Relaxed structures: P63/m Ba4Ta2O9(0001) on P63/mmc InSe(0001)

4 cells of Ba4Ta2O9(0001) on 9 of InSe(0001), with [11-20] along [11-20]; the film is strained by −0.5% and −0.5% in the plane and +0.6% along its normal. The learned potential PET-MAD placed the film on the substrate, for up to three pairs of terminations. DFT then relaxed up to 6 Å on each side of the interface, with the rest of the substrate held and the rest of the film rigid, and the same atoms of each slab alone.

The interface (48 Ba, 54 In, 108 O, 54 Se and 24 Ta atoms), relaxed in r2SCAN+rVV10:
288
Lattice="12.0769 0 0 -6.0385 10.4589 0 0 0 64" pbc="T T F"
Se 0.006 2.33 7.418
Se 4.032 2.33 7.418
Se 8.058 2.33 7.418
Se -2.006 5.816 7.418
Se 2.019 5.816 7.418
Se 6.045 5.816 7.418
Se -4.019 9.303 7.418
Se 0.006 9.303 7.418
Se 4.032 9.303 7.418
In 2.019 1.17 8.687
In 6.044 1.17 8.687
In 10.07 1.17 8.687
In 0.006 4.656 8.687
In 4.031 4.656 8.687
In 8.057 4.656 8.687
In -2.007 8.142 8.687
In 2.019 8.142 8.687
In 6.044 8.142 8.687
In 2.013 1.162 11.485
In 6.038 1.162 11.485
In 10.064 1.162 11.485
In 0 4.648 11.485
In 4.026 4.648 11.485
In 8.051 4.648 11.485
In -2.013 8.135 11.485
In 2.013 8.135 11.485
In 6.038 8.135 11.485
Se 0 2.324 12.752
Se 4.026 2.324 12.752
Se 8.051 2.324 12.752
Se -2.013 5.811 12.752
Se 2.013 5.811 12.752
Se 6.038 5.811 12.752
Se -4.026 9.297 12.752
Se 0 9.297 12.752
Se 4.026 9.297 12.752
Se 2.013 1.162 15.881
Se 6.038 1.162 15.881
Se 10.064 1.162 15.881
Se 0 4.648 15.881
Se 4.026 4.648 15.881
Se 8.051 4.648 15.881
Se -2.013 8.135 15.881
Se 2.013 8.135 15.881
Se 6.038 8.135 15.881
In 0 2.324 17.149
In 4.026 2.324 17.149
In 8.051 2.324 17.149
In -2.013 5.811 17.149
In 2.013 5.811 17.149
In 6.038 5.811 17.149
In -4.026 9.297 17.149
In 0 9.297 17.149
In 4.026 9.297 17.149
In 0 2.324 19.94
In 4.026 2.324 19.94
In 8.051 2.324 19.94
In -2.013 5.811 19.94
In 2.013 5.811 19.94
In 6.038 5.811 19.94
In -4.026 9.297 19.94
In 0 9.297 19.94
In 4.026 9.297 19.94
Se 2.013 1.162 21.208
Se 6.038 1.162 21.208
Se 10.064 1.162 21.208
Se 0 4.648 21.208
Se 4.026 4.648 21.208
Se 8.051 4.648 21.208
Se -2.013 8.135 21.208
Se 2.013 8.135 21.208
Se 6.038 8.135 21.208
Se 0 2.324 24.337
Se 4.026 2.324 24.337
Se 8.051 2.324 24.337
Se -2.013 5.811 24.337
Se 2.013 5.811 24.337
Se 6.038 5.811 24.337
Se -4.026 9.297 24.337
Se 0 9.297 24.337
Se 4.026 9.297 24.337
In 2.005 1.157 25.599
In 6.046 1.157 25.598
In 10.064 1.16 25.616
In 0.006 4.645 25.579
In 8.045 4.645 25.579
In 4.025 4.652 25.564
In -2.013 8.15 25.596
In 2.013 8.138 25.624
In 6.039 8.138 25.624
In 4.027 4.674 28.325
In 1.966 1.107 28.392
In 6.091 1.108 28.39
In 10.069 1.143 28.428
In 0.038 4.645 28.351
In 8.017 4.646 28.352
In 2.013 8.173 28.436
In 6.042 8.173 28.436
In -2.013 8.289 28.376
Se 4.03 2.303 29.536
Se -2.01 5.888 29.49
Se 0.002 2.353 29.687
Se 8.058 2.35 29.683
Se 2.026 5.806 29.659
Se 6.028 5.805 29.659
Se 0.007 9.308 29.747
Se 4.028 9.302 29.735
Se -4.03 9.307 29.75
Ba -2.009 4.123 32.365
Ba 4.023 4.215 32.372
O 2.08 4.597 33.725
O 8.128 4.592 33.715
O 1.459 7.446 33.85
O 7.526 7.447 33.848
O 2.55 0.094 33.877
O 8.587 0.09 33.877
O 4.437 2.38 33.868
O 10.497 2.352 33.891
O -0.704 5.475 33.861
O 5.349 5.496 33.881
O 5.411 10.037 33.942
O -0.622 10.068 33.933
Ba -1.985 7.806 34.184
Ba 4.035 7.794 34.209
Ba 1.069 2.208 34.318
Ba 7.104 2.205 34.314
Ta 10.143 0.642 34.716
Ta 4.103 0.667 34.705
Ta 0.997 5.872 34.685
Ta 7.061 5.877 34.685
O -3.543 6.343 36.147
O 2.487 6.342 36.146
Ba -4.973 9.341 36.061
Ba 1.054 9.344 36.063
O -0.494 1.196 36.24
O 5.54 1.215 36.234
O 2.904 1.65 36.211
O 8.943 1.643 36.213
O 0.759 4.338 36.193
O 6.807 4.338 36.192
O -0.128 6.859 36.183
O 5.923 6.864 36.186
O -2.197 9.597 36.192
O 3.83 9.586 36.2
Ba -1.955 4.12 36.288
Ba 4.089 4.123 36.286
Ta 4.083 0.632 37.69
Ta 10.122 0.632 37.694
Ta 1.064 5.866 37.672
Ta 7.101 5.866 37.672
Ba 1.064 2.38 38.14
Ba 7.102 2.38 38.14
Ba -1.955 7.609 38.14
Ba 4.083 7.609 38.14
O 2.473 0.161 38.537
O 8.511 0.161 38.537
O 4.477 2.265 38.541
O 10.516 2.265 38.541
O 2.279 4.708 38.539
O 8.317 4.708 38.539
O -0.547 5.39 38.537
O 5.492 5.39 38.537
O 1.458 7.495 38.541
O 7.497 7.495 38.541
O -0.74 9.937 38.539
O 5.298 9.937 38.539
Ba -1.955 4.122 40.325
Ba 4.084 4.122 40.325
Ba -4.974 9.351 40.325
Ba 1.065 9.351 40.325
O 0.669 0.743 42.114
O 6.707 0.743 42.114
O 2.67 2.847 42.099
O 8.708 2.847 42.099
O -0.153 3.533 42.111
O 5.886 3.533 42.111
O -2.35 5.973 42.114
O 3.688 5.973 42.114
O -0.349 8.076 42.099
O 5.689 8.076 42.099
O -3.172 8.762 42.111
O 2.866 8.762 42.111
Ba 4.082 0.633 42.508
Ba 10.12 0.633 42.508
Ba 1.062 5.862 42.508
Ba 7.101 5.862 42.508
Ta 1.065 2.377 42.967
Ta 7.103 2.377 42.967
Ta -1.955 7.606 42.967
Ta 4.084 7.606 42.967
O 2.248 1.385 44.453
O 8.286 1.385 44.453
O -0.386 1.853 44.455
O 5.652 1.853 44.455
O 1.339 3.899 44.452
O 7.377 3.899 44.452
Ba -1.955 4.123 44.453
Ba 4.083 4.123 44.453
O -0.772 6.614 44.453
O 5.267 6.614 44.453
O -3.406 7.083 44.455
O 2.633 7.083 44.455
O -1.68 9.128 44.452
O 4.358 9.128 44.452
Ba -4.974 9.352 44.453
Ba 1.064 9.352 44.453
Ta 1.063 2.378 45.94
Ta 7.102 2.378 45.94
Ta -1.956 7.608 45.94
Ta 4.083 7.608 45.94
Ba 4.083 0.634 46.401
Ba 10.121 0.634 46.401
Ba 1.063 5.864 46.401
Ba 7.102 5.864 46.401
O 0.668 0.747 46.798
O 6.707 0.747 46.798
O 2.671 2.85 46.804
O 8.709 2.85 46.804
O -0.151 3.536 46.799
O 5.888 3.536 46.799
O -2.351 5.977 46.798
O 3.688 5.977 46.798
O -0.348 8.079 46.804
O 5.69 8.079 46.804
O -3.17 8.765 46.799
O 2.868 8.765 46.799
Ba -1.956 4.122 48.581
Ba 4.082 4.122 48.581
Ba -4.976 9.352 48.581
Ba 1.063 9.352 48.581
O 2.469 0.162 50.369
O 8.508 0.162 50.369
O 4.474 2.265 50.362
O 10.513 2.265 50.362
O 2.275 4.709 50.363
O 8.314 4.709 50.363
O -0.55 5.391 50.369
O 5.489 5.391 50.369
O 1.455 7.495 50.362
O 7.494 7.495 50.362
O -0.744 9.938 50.363
O 5.295 9.938 50.363
Ba 1.063 2.381 50.764
Ba 7.101 2.381 50.764
Ba -1.956 7.61 50.764
Ba 4.082 7.61 50.764
Ta 4.08 0.636 51.224
Ta 10.119 0.636 51.224
Ta 1.061 5.865 51.224
Ta 7.099 5.865 51.224
Ba -4.968 9.351 52.624
Ba 1.07 9.351 52.624
O 2.891 1.616 52.722
O 8.93 1.616 52.722
O 0.819 4.362 52.712
O 6.858 4.362 52.712
O -3.523 6.452 52.674
O 2.516 6.452 52.674
O -0.123 6.888 52.689
O 5.916 6.888 52.689
O -2.253 9.559 52.721
O 3.786 9.559 52.721
O -0.53 1.103 52.751
O 5.508 1.103 52.751
Ba -1.959 4.112 52.87
Ba 4.08 4.112 52.87
Ta 4.034 0.631 54.215
Ta 10.073 0.631 54.215
Ta 1.081 5.891 54.192
Ta 7.12 5.891 54.192
Ba -1.95 7.445 54.589
Ba 4.089 7.445 54.589
Ba 1.03 2.569 54.711
Ba 7.069 2.569 54.711
O 4.492 2.22 55.02
O 10.53 2.22 55.02
O 2.386 4.839 54.965
O 8.425 4.839 54.965
O -0.48 5.326 55.004
O 5.558 5.326 55.004
O 2.332 0.242 55.057
O 8.37 0.242 55.057
O 1.405 7.603 55.055
O 7.444 7.603 55.055
O -0.915 9.839 55.222
O 5.123 9.839 55.222
Ba -4.999 9.387 56.56
Ba 1.04 9.387 56.56

The strained slab of P63/m Ba4Ta2O9(0001) alone (48 Ba, 108 O and 24 Ta atoms), relaxed in r2SCAN+rVV10:
180
Lattice="12.0769 0 0 -6.0385 10.4589 0 0 0 38.4" pbc="T T F"
Ba -2.012 4.192 7.103
Ba 4.023 4.192 7.103
O 2.059 4.619 8.412
O 8.101 4.62 8.414
O 2.535 0.111 8.647
O 8.574 0.117 8.644
O 4.419 2.397 8.598
O 10.461 2.4 8.602
O -0.715 5.506 8.596
O 5.323 5.498 8.599
O 1.464 7.464 8.611
O 7.494 7.464 8.61
O -0.639 10.083 8.691
O 5.4 10.085 8.691
Ba -2.012 7.829 8.969
Ba 4.034 7.828 8.97
Ba 1.061 2.225 9.09
Ba 7.097 2.227 9.09
Ta 0.997 5.888 9.429
Ta 7.035 5.886 9.429
Ta 4.093 0.684 9.463
Ta 10.132 0.686 9.462
Ba -4.993 9.367 10.812
Ba 1.046 9.366 10.809
O 0.76 4.354 10.926
O 6.799 4.353 10.927
O -3.558 6.352 10.887
O 2.482 6.352 10.888
O -0.135 6.871 10.926
O 5.902 6.87 10.927
O -2.211 9.615 10.948
O 3.827 9.616 10.947
O -0.509 1.237 10.983
O 5.528 1.237 10.982
O 2.893 1.676 10.964
O 8.932 1.677 10.964
Ba -1.955 4.137 11.05
Ba 4.083 4.137 11.05
Ta 4.075 0.652 12.442
Ta 10.113 0.652 12.441
Ta 1.057 5.887 12.419
Ta 7.095 5.887 12.419
Ba 1.056 2.4 12.888
Ba 7.095 2.4 12.888
Ba -1.963 7.629 12.888
Ba 4.075 7.629 12.888
O 2.465 0.18 13.285
O 8.504 0.18 13.285
O 4.47 2.285 13.289
O 10.508 2.285 13.289
O 2.271 4.728 13.286
O 8.31 4.728 13.286
O -0.554 5.41 13.285
O 5.484 5.41 13.285
O 1.451 7.514 13.289
O 7.489 7.514 13.289
O -0.748 9.957 13.286
O 5.291 9.957 13.286
Ba -1.962 4.142 15.073
Ba 4.076 4.142 15.073
Ba -4.981 9.371 15.073
Ba 1.057 9.371 15.073
O 2.663 2.867 16.847
O 8.701 2.867 16.847
O -0.357 8.096 16.847
O 5.682 8.096 16.847
O 0.661 0.763 16.861
O 6.7 0.763 16.861
O -0.16 3.553 16.858
O 5.878 3.553 16.858
O -2.358 5.993 16.861
O 3.681 5.993 16.861
O -3.18 8.782 16.858
O 2.859 8.782 16.858
Ba 4.074 0.652 17.256
Ba 10.113 0.652 17.256
Ba 1.055 5.882 17.256
Ba 7.093 5.882 17.256
Ta 1.057 2.397 17.715
Ta 7.096 2.397 17.715
Ta -1.962 7.626 17.715
Ta 4.077 7.626 17.715
O 2.24 1.405 19.201
O 8.279 1.405 19.201
O -0.394 1.873 19.202
O 5.645 1.873 19.202
O 1.331 3.919 19.2
O 7.37 3.919 19.2
Ba -1.962 4.143 19.201
Ba 4.076 4.143 19.201
O -0.779 6.634 19.201
O 5.259 6.634 19.201
O -3.413 7.103 19.202
O 2.625 7.103 19.202
O -1.688 9.148 19.2
O 4.351 9.148 19.2
Ba -4.982 9.372 19.201
Ba 1.057 9.372 19.201
Ta 1.056 2.398 20.688
Ta 7.094 2.398 20.688
Ta -1.963 7.628 20.688
Ta 4.075 7.628 20.688
Ba 4.075 0.654 21.149
Ba 10.114 0.654 21.149
Ba 1.056 5.884 21.149
Ba 7.094 5.884 21.149
O 0.661 0.767 21.545
O 6.699 0.767 21.545
O -0.158 3.556 21.547
O 5.88 3.556 21.547
O -2.358 5.997 21.545
O 3.68 5.997 21.545
O -3.177 8.785 21.547
O 2.861 8.785 21.547
O 2.663 2.87 21.552
O 8.702 2.87 21.552
O -0.356 8.099 21.552
O 5.683 8.099 21.552
Ba -1.964 4.142 23.329
Ba 4.075 4.142 23.329
Ba -4.983 9.372 23.329
Ba 1.055 9.372 23.329
O 2.462 0.182 25.117
O 8.5 0.182 25.117
O 4.467 2.285 25.11
O 10.505 2.285 25.11
O 2.268 4.729 25.111
O 8.306 4.729 25.111
O -0.557 5.411 25.117
O 5.481 5.411 25.117
O 1.448 7.514 25.11
O 7.486 7.514 25.11
O -0.751 9.958 25.111
O 5.287 9.958 25.111
Ba 1.056 2.401 25.511
Ba 7.094 2.401 25.511
Ba -1.964 7.63 25.511
Ba 4.075 7.63 25.511
Ta 4.073 0.656 25.972
Ta 10.111 0.656 25.972
Ta 1.054 5.885 25.972
Ta 7.092 5.885 25.972
O -3.53 6.472 27.422
O 2.508 6.472 27.422
O -0.13 6.908 27.437
O 5.908 6.908 27.437
Ba -4.976 9.371 27.372
Ba 1.063 9.371 27.372
O -0.537 1.123 27.498
O 5.501 1.123 27.498
O 2.884 1.636 27.47
O 8.922 1.636 27.47
O 0.812 4.382 27.46
O 6.85 4.382 27.46
O -2.26 9.578 27.468
O 3.779 9.578 27.468
Ba -1.966 4.132 27.618
Ba 4.072 4.132 27.618
Ta 1.074 5.911 28.939
Ta 7.113 5.911 28.939
Ta 4.027 0.651 28.963
Ta 10.065 0.651 28.963
Ba -1.957 7.465 29.337
Ba 4.081 7.465 29.337
Ba 1.023 2.589 29.459
Ba 7.061 2.589 29.459
O 2.379 4.859 29.713
O 8.417 4.859 29.713
O 2.324 0.262 29.805
O 8.363 0.262 29.805
O 4.484 2.24 29.768
O 10.523 2.24 29.768
O -0.487 5.346 29.752
O 5.551 5.346 29.752
O 1.398 7.622 29.802
O 7.437 7.622 29.802
O -0.923 9.859 29.97
O 5.116 9.859 29.97
Ba -5.006 9.407 31.308
Ba 1.032 9.407 31.308
